Relaxed point defects in NaTaN2 (R3)

Each is one defect in a periodic cell, named by the atoms that it adds and removes. Nearby atoms may have rearranged, and its site needn't be the most stable one. Unless it was free, the lattice is the bulk crystal's, which may come from another functional.

One interstitial He atom (HeN24Na12Ta12), relaxed in r2SCAN with the lattice free:
49
Lattice="4.6331 -8.0248 0 4.6331 8.0248 0 0 -21.3995 12.0836" pbc="T T T"
Na 6.605 -4.418 0.005
Na 2.069 -3.481 0.005
Na 5.149 -0.021 0.005
N 3.382 -5.415 1.244
N 7.624 -2.314 1.244
N 2.817 -0.191 1.244
N 7.399 -5.203 2.293
N 0.992 -3.775 2.293
N 5.432 1.059 2.293
Ta 1.955 -5.434 2.54
Ta 8.354 -3.54 2.54
Ta 3.514 1.055 2.54
Na 6.603 -9.766 3.021
Na 2.072 -8.829 3.021
Na 5.148 -5.374 3.021
N 3.387 -10.759 4.265
N 7.617 -7.662 4.265
N 2.82 -5.547 4.265
N 7.398 -10.556 5.306
N 0.99 -9.123 5.306
N 5.435 -4.29 5.306
Ta 1.954 -10.78 5.556
Ta 8.351 -8.893 5.556
Ta 3.518 -4.297 5.556
Na 6.616 -15.123 6.042
Na 2.059 -14.187 6.042
Na 5.148 -10.709 6.042
N 3.38 -16.126 7.286
N 7.635 -13.01 7.286
N 2.809 -10.883 7.286
N 7.398 -15.899 8.336
N 0.997 -14.476 8.336
He 4.608 -13.34 8.279
N 5.429 -9.644 8.336
Ta 1.954 -16.137 8.582
Ta 8.357 -14.239 8.582
Ta 3.511 -9.643 8.582
Na 6.592 -20.458 9.068
Na 2.084 -19.523 9.068
Na 5.147 -16.087 9.068
N 3.385 -21.458 10.307
N 7.617 -18.364 10.307
N 2.821 -16.246 10.307
N 7.399 -21.255 11.353
N 0.99 -19.824 11.353
N 5.434 -14.989 11.353
Ta 1.955 -21.48 11.601
Ta 8.351 -19.591 11.601
Ta 3.517 -14.997 11.601
